Relaxed structures from a DFT study of the intrinsic stacking fault on (111) in a random zinc-blende CdTe0.5Se0.5 alloy

They can include metastable forms and reference structures, such as a clean host or a free molecule. Learned potentials proposed many of the starting structures, and made any amorphous part.

The alloy (72 Cd, 36 Se and 36 Te atoms), relaxed in r2SCAN:
144
Lattice="13.4558 -7.7687 0 0 15.5375 0 0 -2.5896 21.9822" pbc="T T T"
Cd 2.229 9.134 0.305
Cd 4.344 12.984 0.336
Cd 11.375 -6.546 0.44
Cd 0.118 5.281 0.355
Cd 6.576 8.96 0.448
Cd 8.95 -2.691 0.484
Cd 6.608 1.202 0.478
Cd 11.355 1.233 0.515
Cd 2.218 1.37 0.458
Cd 4.376 5.249 0.533
Cd 0.099 13.044 0.541
Cd 9.004 5.128 0.63
Se 2.247 1.321 3.15
Te 2.208 9.093 3.132
Te 4.395 -2.545 3.166
Se 6.722 1.372 3.156
Se 11.19 1.362 3.19
Se 4.547 5.126 3.196
Te 0.074 5.168 3.179
Se 13.414 5.214 3.204
Te 11.283 -6.558 3.264
Te 8.962 -2.547 3.275
Se 8.976 5.115 3.305
Te 6.709 8.994 3.276
Cd 4.469 2.558 3.979
Cd 13.359 2.673 4.044
Cd 2.096 -1.195 4.075
Cd 6.65 -1.116 4.054
Cd 11.286 -1.149 4.075
Cd 8.953 2.562 4.075
Cd 2.413 6.441 4.077
Cd 9.012 -5.195 4.235
Cd 0.116 2.535 4.23
Cd 6.739 6.318 4.175
Cd 11.193 6.32 4.2
Cd 4.451 10.379 4.258
Te 4.495 2.615 6.808
Se 8.969 2.68 6.773
Se 13.405 -5.255 6.909
Se 9.019 -5.249 6.901
Te 2.146 -1.3 6.903
Te 6.705 -1.284 6.859
Te 11.203 -1.337 6.886
Te 13.412 2.646 6.869
Te 2.341 6.467 6.886
Se 6.767 6.503 6.853
Se 11.187 6.465 6.875
Se 4.526 10.303 6.923
Cd 6.785 -3.998 7.649
Cd 8.965 0.183 7.702
Cd 6.814 3.978 7.704
Cd 8.988 7.73 7.662
Cd 11.216 -4.012 7.829
Cd 2.117 3.799 7.78
Cd 11.086 3.964 7.805
Cd 0.03 7.767 7.804
Cd 2.354 11.566 7.84
Cd 13.304 -7.753 7.889
Cd 4.429 0.015 7.882
Cd 4.634 7.787 7.868
Se 11.289 -3.951 10.524
Te 6.7 -3.898 10.463
Se 4.365 -0.031 10.542
Te 8.966 0.047 10.508
Te 6.749 3.934 10.53
Se 11.231 3.957 10.478
Se 4.467 7.812 10.55
Te 9.055 7.756 10.501
Se 2.224 11.632 10.51
Se 13.436 -7.789 10.566
Te 2.196 3.851 10.594
Te 0.044 7.786 10.62
Cd 9.096 -2.669 11.314
Cd 0.012 12.933 11.304
Cd 4.369 -2.568 11.352
Cd 6.552 1.233 11.369
Cd 11.229 1.477 11.419
Cd 6.69 8.986 11.409
Cd 11.319 -6.432 11.533
Cd 2.191 1.181 11.495
Cd 4.456 5.306 11.483
Cd 2.346 9.153 11.532
Cd 13.352 -2.63 11.611
Cd 9.104 5.138 11.567
Te 9.071 -2.654 14.143
Te 0.001 12.949 14.149
Se 11.287 -6.441 14.213
Te 4.388 -2.602 14.18
Se 2.2 1.378 14.174
Te 6.625 1.364 14.177
Te 11.273 1.35 14.238
Se 4.407 5.181 14.165
Se 9.001 5.21 14.237
Se 2.233 9.029 14.218
Te 6.732 8.956 14.218
Se 0.054 5.153 14.292
Cd 8.936 0.009 15.034
Cd 0.05 0.085 15.037
Cd 6.693 4.073 15.001
Cd 6.721 -3.891 15.072
Cd 4.304 0.058 15.125
Cd 2.264 3.882 15.135
Cd 4.359 7.677 15.074
Cd 9.138 7.745 15.087
Cd 11.36 -3.935 15.189
Cd 11.147 3.98 15.247
Cd 0.095 7.697 15.153
Cd 2.192 11.503 15.247
Te 9.052 0.001 17.848
Te 6.733 3.963 17.832
Se 0.025 7.747 17.846
Se 9.056 7.733 17.771
Te 6.715 -3.908 17.892
Se 11.299 -3.881 17.854
Te 0.019 0.003 17.86
Te 4.418 -0.007 17.937
Se 2.176 3.91 17.85
Se 11.286 3.921 17.909
Te 4.386 7.728 17.887
Se 2.185 11.603 17.928
Cd 6.836 8.912 18.634
Cd 11.141 -6.418 18.665
Cd 9.101 -2.663 18.746
Cd 11.354 1.366 18.701
Cd 9.102 5.226 18.737
Cd 6.761 1.311 18.79
Cd 0.003 5.215 18.756
Cd 2.108 9.101 18.832
Cd 0.03 12.89 18.843
Cd 4.355 -2.675 18.894
Cd 2.209 1.455 18.897
Cd 4.352 5.087 18.861
Se 0.057 5.21 21.445
Te 11.284 -6.482 21.473
Se 0.112 -2.598 21.529
Te 11.309 1.304 21.544
Se 4.374 5.14 21.531
Te 6.647 9.006 21.457
Se 2.17 9.098 21.496
Se 4.376 -2.577 21.569
Te 8.997 -2.612 21.564
Se 2.265 1.326 21.564
Te 6.676 1.302 21.608
Te 8.99 5.161 21.553

The alloy (72 Cd, 36 Se and 36 Te atoms), relaxed in r2SCAN:
144
Lattice="13.4558 -7.7687 0 0 15.5375 0 2.2426 1.2948 21.9821" pbc="T T T"
Cd 2.239 9.139 0.289
Cd 4.337 12.997 0.316
Cd 0.121 5.268 0.355
Cd 6.577 8.954 0.441
Cd 8.975 -2.679 0.473
Cd 6.613 1.189 0.485
Cd 11.343 1.236 0.528
Cd 2.22 1.365 0.466
Cd 4.365 5.257 0.529
Cd 11.368 9.007 0.451
Cd 0.106 13.043 0.54
Cd 9.006 5.138 0.649
Te 2.211 9.088 3.12
Te 4.391 12.993 3.15
Te 13.526 -2.606 3.178
Se 2.244 1.315 3.156
Se 6.723 1.366 3.161
Se 11.189 1.362 3.2
Se 4.543 5.125 3.193
Se 13.416 5.215 3.204
Te 8.969 -2.544 3.266
Se 8.975 5.115 3.319
Te 6.707 8.99 3.272
Te 11.283 8.984 3.273
Cd 6.648 -1.127 4.045
Cd 4.467 2.556 3.972
Cd 13.367 2.672 4.039
Cd 11.288 -1.15 4.085
Cd 8.951 2.559 4.083
Cd 2.407 6.437 4.076
Cd 2.099 14.336 4.082
Cd 13.576 -5.232 4.241
Cd 6.733 6.317 4.178
Cd 11.195 6.321 4.201
Cd 9.005 10.346 4.23
Cd 4.448 10.382 4.248
Te 4.489 2.612 6.802
Se 8.974 2.682 6.78
Se 13.41 -5.244 6.919
Te 6.703 -1.288 6.851
Te 11.206 -1.329 6.896
Te 13.424 2.654 6.864
Te 2.34 6.453 6.884
Se 6.771 6.5 6.854
Se 11.186 6.469 6.876
Se 4.526 10.309 6.915
Se 9.012 10.297 6.895
Te 2.153 14.232 6.909
Cd 8.956 0.182 7.699
Cd 6.807 3.97 7.695
Cd 8.988 7.74 7.66
Cd 6.781 11.541 7.661
Cd 11.209 -4.009 7.827
Cd 13.498 0.008 7.796
Cd 2.126 3.793 7.816
Cd 11.096 3.965 7.806
Cd 4.631 7.789 7.842
Cd 4.434 0.015 7.881
Cd 13.309 7.788 7.871
Cd 2.362 11.564 7.864
Se 11.273 -3.958 10.521
Se 4.367 -0.033 10.542
Te 8.939 0.038 10.505
Te 6.725 3.913 10.519
Se 11.242 3.955 10.478
Se 13.446 7.749 10.547
Se 4.456 7.815 10.522
Te 9.05 7.777 10.498
Se 2.235 11.627 10.537
Te 6.687 11.642 10.476
Te 13.517 0.03 10.611
Te 2.211 3.837 10.633
Cd 9.086 -2.674 11.332
Cd 13.48 5.178 11.307
Cd 6.537 1.225 11.409
Cd 11.215 1.455 11.377
Cd 6.665 8.984 11.403
Cd 4.368 12.985 11.392
Cd 2.194 1.15 11.526
Cd 9.081 5.137 11.494
Cd 4.471 5.334 11.495
Cd 11.342 9.094 11.527
Cd 13.339 -2.623 11.567
Cd 2.364 9.145 11.566
Te 13.474 5.215 14.15
Te 9.054 -2.654 14.161
Se 13.494 -2.615 14.242
Se 2.215 1.316 14.205
Te 11.25 1.308 14.192
Te 6.601 1.362 14.222
Se 8.952 5.22 14.156
Se 4.442 5.252 14.177
Te 6.695 8.946 14.211
Se 11.321 9.07 14.207
Te 4.397 12.974 14.222
Se 2.277 9.012 14.258
Cd 2.288 3.877 14.952
Cd 6.689 4.075 15.029
Cd 9.129 7.75 15.004
Cd 11.357 -3.956 15.147
Cd 13.553 -0.067 15.104
Cd 8.917 0.01 15.081
Cd 11.11 3.978 15.06
Cd 6.711 11.619 15.076
Cd 13.511 7.859 15.166
Cd 2.196 11.504 15.228
Cd 4.321 0.067 15.285
Cd 4.384 7.696 15.263
Se 11.294 -3.936 17.811
Se 13.531 0.003 17.796
Te 2.27 3.869 17.799
Te 9.012 7.814 17.834
Te 8.946 -0.03 17.899
Te 6.693 3.915 17.867
Te 11.289 3.905 17.86
Se 4.385 7.786 17.94
Se 13.555 7.8 17.851
Se 2.235 11.617 17.899
Te 6.645 11.624 17.895
Se 4.414 -0.011 17.955
Cd 13.407 -2.531 18.622
Cd 9.084 -2.739 18.675
Cd 11.343 1.22 18.71
Cd 13.583 5.275 18.723
Cd 11.378 9.079 18.732
Cd 9.006 5.19 18.849
Cd 6.616 8.966 18.825
Cd 2.193 9.085 18.802
Cd 4.349 12.997 18.798
Cd 2.252 1.254 18.869
Cd 6.602 1.258 18.869
Cd 4.456 5.294 18.889
Te 13.537 -2.597 21.44
Se 2.345 1.293 21.545
Se 6.62 1.322 21.55
Te 11.243 1.278 21.538
Se 6.624 9.025 21.506
Te 11.24 9.043 21.55
Se 2.292 9.093 21.478
Te 8.898 12.898 21.487
Se 4.412 12.987 21.472
Se 4.51 5.197 21.557
Te 8.917 5.184 21.649
Te 13.547 5.196 21.56

The alloy (72 Cd, 36 Se and 36 Te atoms), relaxed in r2SCAN:
144
Lattice="13.4558 -7.7687 0 0 15.5375 0 -2.2426 1.2948 21.9818" pbc="T T T"
Cd 0.132 5.275 0.33
Cd 2.224 9.151 0.297
Cd 4.333 12.996 0.342
Cd 11.359 -6.548 0.43
Cd 6.596 8.954 0.44
Cd 8.962 -2.674 0.461
Cd 6.607 1.195 0.507
Cd 11.352 1.222 0.513
Cd 2.212 1.377 0.472
Cd 4.372 5.248 0.54
Cd 0.109 13.041 0.548
Cd 8.987 5.142 0.644
Te 2.208 9.095 3.126
Se 2.245 1.322 3.161
Se 6.724 1.367 3.177
Se 11.193 1.356 3.189
Se 4.545 5.123 3.202
Te 0.08 5.166 3.158
Se -0.037 12.985 3.21
Te 4.395 12.996 3.17
Te 8.963 -2.546 3.257
Se 8.972 5.115 3.313
Te 6.712 8.989 3.272
Te 11.281 8.976 3.255
Cd 4.469 2.557 3.988
Cd -0.095 10.442 4.042
Cd 2.099 -1.194 4.085
Cd 11.29 -1.159 4.064
Cd 6.655 -1.124 4.063
Cd 8.96 2.559 4.078
Cd 2.409 6.442 4.077
Cd 9.013 -5.193 4.224
Cd 0.108 2.541 4.227
Cd 6.735 6.317 4.181
Cd 11.192 6.319 4.199
Cd 4.452 10.379 4.252
Te 4.497 2.617 6.816
Se 8.976 2.679 6.776
Te 6.706 -1.284 6.868
Te 11.199 -1.345 6.875
Se -0.061 2.527 6.906
Te 2.337 6.469 6.886
Se 6.768 6.498 6.857
Se 11.181 6.461 6.874
Se 4.522 10.313 6.92
Se 9.017 10.289 6.891
Te -0.04 10.431 6.865
Te 2.154 14.243 6.912
Cd 6.787 11.536 7.648
Cd 8.971 0.181 7.7
Cd 6.821 3.972 7.71
Cd 8.985 7.735 7.659
Cd 11.202 -4.012 7.847
Cd 2.115 3.797 7.781
Cd 11.088 3.962 7.821
Cd 0.019 7.779 7.776
Cd 4.435 0.021 7.898
Cd 4.637 7.794 7.853
Cd 2.354 11.575 7.861
Cd -0.156 15.559 7.859
Se 11.262 -3.961 10.542
Te 8.971 0.042 10.508
Te 6.767 3.918 10.536
Se 11.232 3.945 10.494
Se 4.49 7.82 10.533
Te 9.056 7.759 10.498
Se 2.223 11.641 10.533
Te 6.713 11.635 10.463
Se -0.023 15.515 10.534
Se 4.374 -0.03 10.559
Te 2.204 3.837 10.595
Te 0.02 7.804 10.589
Cd -0.001 12.95 11.313
Cd 9.082 -2.657 11.362
Cd 6.568 1.22 11.397
Cd 4.474 5.311 11.443
Cd 6.704 8.993 11.432
Cd 4.391 12.966 11.358
Cd 11.332 -6.456 11.537
Cd 2.175 1.155 11.494
Cd 11.212 1.47 11.46
Cd -0.11 5.154 11.542
Cd 2.345 9.128 11.483
Cd 9.113 5.15 11.572
Se 4.436 5.2 14.12
Se 11.31 -6.478 14.217
Te 9.055 -2.618 14.195
Se 2.153 1.328 14.172
Te 6.652 1.349 14.207
Se 0.049 5.175 14.214
Se 9.01 5.237 14.239
Se 2.221 8.965 14.164
Te 6.761 8.963 14.245
Te 4.424 12.924 14.182
Te -0.04 12.995 14.159
Te 11.255 1.339 14.286
Cd 2.266 3.878 14.965
Cd 6.707 4.08 14.965
Cd 11.383 -3.954 15.087
Cd 4.297 0.065 15.098
Cd 4.372 7.688 15.062
Cd 2.164 11.467 15.062
Cd 8.942 0.019 15.201
Cd 0.032 0.088 15.214
Cd 0.083 7.682 15.181
Cd 9.161 7.756 15.151
Cd 6.738 11.631 15.154
Cd 11.13 3.976 15.266
Te 2.215 3.867 17.819
Te 6.819 3.933 17.79
Se 9.097 7.792 17.843
Se 6.775 11.618 17.823
Te 11.241 -3.901 17.897
Te 4.44 -0.023 17.906
Se 9.016 0.022 17.871
Se 11.206 3.9 17.927
Se -0.066 7.778 17.884
Te 4.47 7.801 17.873
Te 2.139 11.586 17.879
Se -0.031 15.534 17.901
Cd 8.89 -2.528 18.643
Cd 6.821 1.269 18.714
Cd 11.199 1.328 18.745
Cd 6.886 9.069 18.667
Cd 4.556 12.798 18.672
Cd 4.515 5.152 18.819
Cd 9.08 5.287 18.764
Cd -0.113 13.023 18.792
Cd 2.115 1.255 18.912
Cd 0.017 5.3 18.868
Cd 2.103 8.959 18.895
Cd 11.257 8.988 18.87
Se -2.184 9.096 21.439
Te 9.047 -2.598 21.458
Se -2.133 1.283 21.547
Te 6.745 1.29 21.54
Se 0.039 5.201 21.542
Te 6.752 9.033 21.504
Te 4.397 12.899 21.485
Se -0.07 12.996 21.469
Se 2.129 1.323 21.58
Te 4.427 5.174 21.626
Te 9.054 5.195 21.587
Se 2.132 9.03 21.555

The alloy (72 Cd, 36 Se and 36 Te atoms), relaxed in r2SCAN:
144
Lattice="13.4558 -7.7687 0 0 15.5375 0 2.2426 1.2948 21.9833" pbc="T T T"
Cd 2.243 9.137 0.267
Cd 4.354 13.011 0.321
Cd 8.991 -2.686 0.445
Cd 0.13 5.251 0.409
Cd 11.337 8.974 0.422
Cd 6.641 1.212 0.489
Cd 11.327 1.217 0.536
Cd 2.213 1.375 0.462
Cd 4.385 5.278 0.461
Cd 6.599 8.99 0.486
Cd 0.065 13.008 0.526
Cd 9 5.114 0.683
Se 4.547 5.129 3.139
Te 2.217 9.089 3.108
Te 13.535 -2.612 3.219
Te 8.971 -2.544 3.242
Se 2.241 1.316 3.152
Se 6.733 1.377 3.161
Se 11.185 1.357 3.205
Se 13.403 5.2 3.192
Te 4.399 12.996 3.155
Se 8.974 5.108 3.34
Te 6.71 9.008 3.302
Te 11.271 8.974 3.253
Cd 6.658 -1.119 4.039
Cd 4.466 2.568 3.951
Cd 13.369 2.661 4.038
Cd 11.282 -1.156 4.085
Cd 8.956 2.554 4.108
Cd 2.431 6.442 4.066
Cd 2.089 14.33 4.057
Cd 13.562 -5.253 4.24
Cd 6.72 6.317 4.159
Cd 11.198 6.32 4.206
Cd 9.02 10.359 4.239
Cd 4.437 10.388 4.262
Te 6.711 -1.283 6.846
Te 4.49 2.618 6.782
Se 8.973 2.676 6.801
Se 6.758 6.501 6.837
Se 13.4 -5.255 6.919
Te 11.202 -1.34 6.895
Te 13.417 2.652 6.864
Te 2.349 6.461 6.876
Se 11.184 6.46 6.878
Se 4.522 10.312 6.929
Se 9.017 10.298 6.902
Te 2.144 14.234 6.89
Cd 8.978 7.732 7.637
Cd 8.965 0.175 7.721
Cd 6.804 3.978 7.691
Cd 6.783 11.546 7.655
Cd 11.211 -4.012 7.848
Cd 13.494 0 7.782
Cd 2.12 3.794 7.785
Cd 11.095 3.962 7.823
Cd 4.43 0.017 7.853
Cd 4.633 7.79 7.861
Cd 13.304 7.78 7.879
Cd 2.352 11.573 7.858
Se 11.278 -3.958 10.543
Se 4.374 -0.023 10.517
Te 8.97 0.037 10.526
Te 6.73 3.931 10.515
Se 11.241 3.956 10.497
Se 4.475 7.81 10.543
Te 9.032 7.752 10.473
Se 2.231 11.643 10.53
Te 6.706 11.658 10.47
Te 13.516 0.024 10.597
Te 2.205 3.835 10.601
Se 13.426 7.745 10.554
Cd 13.476 5.178 11.328
Cd 9.097 -2.671 11.366
Cd 6.555 1.237 11.359
Cd 11.242 1.463 11.408
Cd 6.687 9.004 11.397
Cd 4.377 12.993 11.36
Cd 2.188 1.151 11.482
Cd 9.082 5.135 11.53
Cd 4.454 5.311 11.492
Cd 11.295 9.08 11.512
Cd 2.361 9.15 11.521
Cd 13.357 -2.621 11.573
Te 9.051 -2.644 14.198
Se 13.527 -2.621 14.243
Se 2.188 1.315 14.155
Te 11.282 1.325 14.223
Te 6.643 1.377 14.164
Se 4.408 5.206 14.175
Se 8.966 5.223 14.191
Te 13.46 5.212 14.176
Se 2.27 9.01 14.203
Te 6.726 8.996 14.203
Se 11.248 9.037 14.184
Te 4.412 12.972 14.184
Cd 13.447 -5.2 14.988
Cd 4.299 2.68 15.049
Cd 6.742 -1.276 15.104
Cd 11.364 -1.348 15.144
Cd 8.969 2.707 15.055
Cd 6.672 6.312 15.053
Cd 2.255 6.486 15.12
Cd 11.127 6.513 15.105
Cd 4.404 10.306 15.126
Cd 13.623 2.569 15.185
Cd 9.07 10.243 15.165
Cd 2.213 14.415 15.229
Te 13.429 -5.227 17.81
Se 11.286 -1.309 17.811
Se 2.224 6.535 17.82
Se 11.246 6.455 17.785
Se 9.019 10.312 17.842
Te 6.742 -1.29 17.921
Te 4.406 2.622 17.893
Te 9.031 2.594 17.869
Se 13.511 2.585 17.859
Te 6.727 6.478 17.878
Te 4.442 10.374 17.945
Se 2.162 14.257 17.898
Cd 9.127 -2.669 18.636
Cd 13.497 -2.533 18.633
Cd 11.355 1.224 18.669
Cd 13.422 5.151 18.673
Cd 11.134 8.949 18.727
Cd 9.102 5.245 18.79
Cd 2.14 9.009 18.849
Cd 6.83 9.139 18.823
Cd 4.344 13.048 18.834
Cd 2.197 1.187 18.912
Cd 6.726 1.363 18.92
Cd 4.357 5.276 18.874
Te 13.566 -2.615 21.453
Te 11.241 1.269 21.506
Se 4.505 5.204 21.546
Te 13.506 5.16 21.523
Se 2.285 9.066 21.523
Se 6.667 9.075 21.503
Te 8.905 12.911 21.455
Se 4.416 13.001 21.504
Se 2.339 1.269 21.576
Se 6.64 1.347 21.592
Te 8.938 5.192 21.6
Te 11.198 9.003 21.552

The alloy (72 Cd, 36 Se and 36 Te atoms), relaxed in r2SCAN:
144
Lattice="13.4558 -7.7687 0 0 15.5375 0 -2.2426 1.2948 21.9826" pbc="T T T"
Cd 2.248 9.147 0.295
Cd 8.986 -2.689 0.403
Cd 2.212 1.364 0.439
Cd 0.164 5.242 0.359
Cd 6.579 8.983 0.422
Cd 4.303 12.998 0.384
Cd 6.597 1.225 0.514
Cd 11.363 1.202 0.519
Cd 4.371 5.26 0.526
Cd 11.364 8.971 0.474
Cd 0.121 13.024 0.526
Cd 8.964 5.142 0.639
Se 2.238 1.317 3.138
Te 2.218 9.1 3.126
Te 8.971 -2.552 3.213
Se 11.193 1.349 3.196
Se 6.719 1.384 3.179
Se 4.539 5.129 3.185
Te 0.084 5.155 3.182
Se -0.034 12.977 3.194
Te 4.384 12.999 3.2
Se 8.961 5.11 3.31
Te 6.703 9.004 3.258
Te 11.277 8.971 3.289
Cd 6.67 -1.122 4.031
Cd 4.452 2.562 3.973
Cd -0.093 10.437 4.038
Cd 2.082 -1.188 4.092
Cd 11.284 -1.168 4.065
Cd 8.963 2.558 4.088
Cd 2.412 6.448 4.075
Cd 9.002 -5.182 4.224
Cd 0.117 2.529 4.241
Cd 6.727 6.329 4.162
Cd 11.192 6.301 4.19
Cd 4.452 10.379 4.275
Te 6.718 -1.28 6.842
Te 4.49 2.621 6.8
Se 8.979 2.678 6.786
Se 6.762 6.508 6.837
Te 11.203 -1.348 6.877
Se -0.051 2.512 6.92
Te 2.347 6.46 6.883
Se 11.185 6.451 6.868
Se 4.53 10.313 6.94
Se 9.013 10.298 6.89
Te -0.038 10.419 6.864
Te 2.146 14.24 6.916
Cd 8.988 7.734 7.63
Cd 8.974 0.177 7.711
Cd 6.814 3.981 7.684
Cd 6.791 11.553 7.662
Cd 11.21 -4.018 7.837
Cd 2.117 3.796 7.797
Cd 11.097 3.958 7.826
Cd 0.032 7.765 7.775
Cd 4.441 0.019 7.864
Cd 4.634 7.791 7.865
Cd 2.351 11.569 7.859
Cd -0.162 15.546 7.883
Se 11.28 -3.97 10.534
Te 6.711 -3.865 10.476
Se 4.373 -0.013 10.526
Te 8.975 0.038 10.519
Te 6.735 3.944 10.51
Se 11.243 3.944 10.5
Se 4.472 7.82 10.545
Te 9.043 7.755 10.467
Se 2.222 11.64 10.532
Te 2.198 3.835 10.61
Te 0.053 7.779 10.589
Se -0.038 15.502 10.559
Cd 0.013 12.938 11.346
Cd 4.368 12.997 11.35
Cd 9.115 -2.668 11.365
Cd 6.563 1.249 11.352
Cd 11.247 1.452 11.419
Cd 6.696 9.011 11.379
Cd 11.299 -6.46 11.53
Cd 2.174 1.149 11.481
Cd 9.093 5.139 11.526
Cd 4.45 5.318 11.48
Cd 2.343 9.146 11.519
Cd -0.111 5.14 11.582
Se 11.268 -6.505 14.204
Te 9.103 -2.647 14.199
Se 2.157 1.317 14.156
Te 11.303 1.307 14.236
Te 6.662 1.386 14.155
Se 4.396 5.212 14.161
Se 8.998 5.226 14.186
Se 2.233 9.006 14.2
Te 6.752 8.997 14.183
Te -0.014 12.968 14.199
Te 4.397 12.978 14.17
Se 0.054 5.144 14.254
Cd 6.767 -1.296 15.022
Cd -0.017 2.587 15.048
Cd 4.289 2.672 14.993
Cd 9.002 2.709 15.044
Cd 6.685 6.298 14.993
Cd 4.398 10.286 15.044
Cd 2.231 6.481 15.115
Cd 11.385 -1.339 15.234
Cd 2.19 -1.119 15.228
Cd 11.135 6.526 15.168
Cd 9.094 10.24 15.175
Cd 0.154 10.342 15.256
Te 6.769 -1.329 17.834
Te 4.38 2.602 17.829
Se 2.169 6.523 17.818
Te 6.733 6.453 17.811
Se 11.319 -1.289 17.905
Te -0.05 2.593 17.881
Te 9.073 2.605 17.859
Se 11.235 6.497 17.856
Te 4.428 10.331 17.854
Se 9.059 10.305 17.851
Se 0.037 10.372 17.938
Se 2.133 14.275 17.896
Cd 9.134 -2.672 18.64
Cd 6.831 9.125 18.712
Cd -0.048 12.948 18.74
Cd 4.349 13.017 18.671
Cd 11.342 1.236 18.801
Cd 6.731 1.341 18.75
Cd 0.049 5.249 18.831
Cd 9.079 5.248 18.805
Cd 4.343 5.276 18.758
Cd 2.154 8.995 18.838
Cd 2.183 1.21 18.922
Cd 11.15 8.977 18.861
Se -0.06 12.979 21.43
Te 9.096 -2.635 21.46
Se -2.149 1.271 21.539
Se 0.058 5.186 21.513
Se 2.142 9.032 21.511
Te 6.742 9.047 21.545
Se -2.158 9.066 21.491
Te 4.364 12.942 21.486
Se 2.144 1.311 21.59
Te 6.729 1.301 21.57
Te 4.408 5.194 21.579
Te 9.046 5.183 21.621

The alloy (72 Cd, 36 Se and 36 Te atoms), relaxed in r2SCAN:
144
Lattice="13.4558 -7.7687 0 0 15.5375 0 0 -2.5896 21.9831" pbc="T T T"
Cd 4.334 -2.52 0.32
Cd 0.127 5.25 0.33
Cd 6.58 9.008 0.441
Cd 2.235 9.144 0.356
Cd 11.383 -6.57 0.475
Cd 8.981 -2.681 0.468
Cd 6.626 1.21 0.476
Cd 11.35 1.209 0.545
Cd 2.193 1.341 0.487
Cd 4.371 5.271 0.481
Cd 0.088 13.034 0.493
Cd 8.996 5.118 0.633
Te 4.389 -2.539 3.155
Se 2.236 1.307 3.169
Se 6.728 1.373 3.151
Se 11.186 1.351 3.212
Se 4.544 5.129 3.153
Te 0.077 5.155 3.164
Se 13.407 5.212 3.169
Te 2.21 9.091 3.171
Te 11.286 -6.566 3.291
Te 8.969 -2.542 3.259
Se 8.97 5.107 3.306
Te 6.704 9.009 3.272
Cd 4.467 2.564 3.948
Cd 6.65 -1.12 4.04
Cd 13.353 2.684 4.04
Cd 2.083 -1.214 4.079
Cd 11.296 -1.165 4.082
Cd 8.951 2.559 4.092
Cd 6.728 6.323 4.149
Cd 2.414 6.423 4.074
Cd 9.01 -5.187 4.229
Cd 0.116 2.538 4.249
Cd 11.192 6.303 4.199
Cd 4.454 10.395 4.272
Te 6.71 -1.279 6.848
Te 4.491 2.623 6.781
Se 8.973 2.683 6.788
Se 6.761 6.506 6.829
Se 13.404 -5.25 6.926
Se 9.016 -5.238 6.895
Te 2.144 -1.305 6.905
Te 11.206 -1.343 6.891
Te 13.414 2.659 6.866
Te 2.347 6.453 6.882
Se 11.182 6.455 6.874
Se 4.529 10.317 6.938
Cd 8.981 7.736 7.635
Cd 6.79 -3.986 7.664
Cd 8.969 0.181 7.704
Cd 6.805 3.982 7.689
Cd 11.21 -4.015 7.849
Cd 2.124 3.791 7.801
Cd 11.092 3.961 7.83
Cd 0.039 7.773 7.773
Cd 13.297 -7.758 7.876
Cd 4.431 0.025 7.854
Cd 4.635 7.791 7.855
Cd 2.352 11.568 7.863
Se 11.279 -3.967 10.544
Te 6.71 -3.876 10.478
Se 4.37 -0.016 10.517
Te 8.973 0.045 10.511
Te 6.728 3.934 10.514
Se 11.243 3.948 10.503
Se 4.472 7.814 10.538
Te 9.036 7.76 10.472
Se 2.229 11.632 10.535
Se 13.422 -7.8 10.553
Te 2.201 3.824 10.614
Te 0.063 7.785 10.588
Cd 4.373 -2.539 11.343
Cd 0.021 12.942 11.331
Cd 9.107 -2.658 11.352
Cd 6.557 1.237 11.359
Cd 11.249 1.451 11.411
Cd 6.686 9.003 11.398
Cd 11.301 -6.463 11.53
Cd 2.178 1.139 11.496
Cd 9.086 5.14 11.516
Cd 4.447 5.316 11.484
Cd 2.355 9.14 11.533
Cd 13.352 -2.623 11.572
Se 11.271 -6.508 14.205
Te 9.077 -2.624 14.183
Te 4.401 -2.55 14.166
Se 2.173 1.299 14.17
Te 11.302 1.308 14.226
Te 6.647 1.37 14.163
Se 0.067 5.155 14.244
Se 4.389 5.215 14.166
Se 8.982 5.229 14.176
Se 2.251 9.001 14.216
Te 6.725 8.995 14.203
Te 0.013 12.981 14.182
Cd 0.001 2.593 15.018
Cd 4.289 2.683 15.01
Cd 8.988 2.706 15.01
Cd 6.672 6.292 15.018
Cd 9.084 -5.278 15.118
Cd 6.748 -1.299 15.084
Cd 11.141 6.499 15.135
Cd 4.388 10.32 15.083
Cd 11.379 -1.352 15.2
Cd 2.238 6.48 15.155
Cd 0.161 10.352 15.213
Cd 2.212 -1.133 15.272
Se 9.041 -5.19 17.791
Te 13.445 -5.172 17.844
Te 4.398 2.619 17.848
Te 9.06 2.588 17.82
Te 6.721 6.442 17.837
Se 11.262 6.433 17.819
Se 2.167 -1.293 17.946
Te 6.745 -1.342 17.9
Se 11.303 -1.313 17.871
Se 2.184 6.521 17.864
Se 0.035 10.38 17.891
Te 4.409 10.399 17.896
Cd 6.826 9.148 18.633
Cd 11.139 -6.578 18.656
Cd 9.134 -2.659 18.694
Cd 11.351 1.225 18.709
Cd 6.741 1.341 18.773
Cd 9.089 5.22 18.783
Cd 13.439 5.153 18.784
Cd 0.025 5.252 18.822
Cd 2.134 9.02 18.825
Cd 4.36 -2.496 18.899
Cd 2.204 1.194 18.903
Cd 4.344 5.264 18.852
Te 11.294 -6.525 21.469
Te 9.007 -2.611 21.523
Se 0.072 5.206 21.504
Se 4.379 5.189 21.525
Se 2.178 9.085 21.493
Te 6.649 9.063 21.457
Se 0.097 12.934 21.486
Se 4.376 -2.536 21.577
Se 2.273 1.275 21.566
Te 6.67 1.308 21.593
Te 11.292 1.268 21.551
Te 8.985 5.161 21.596
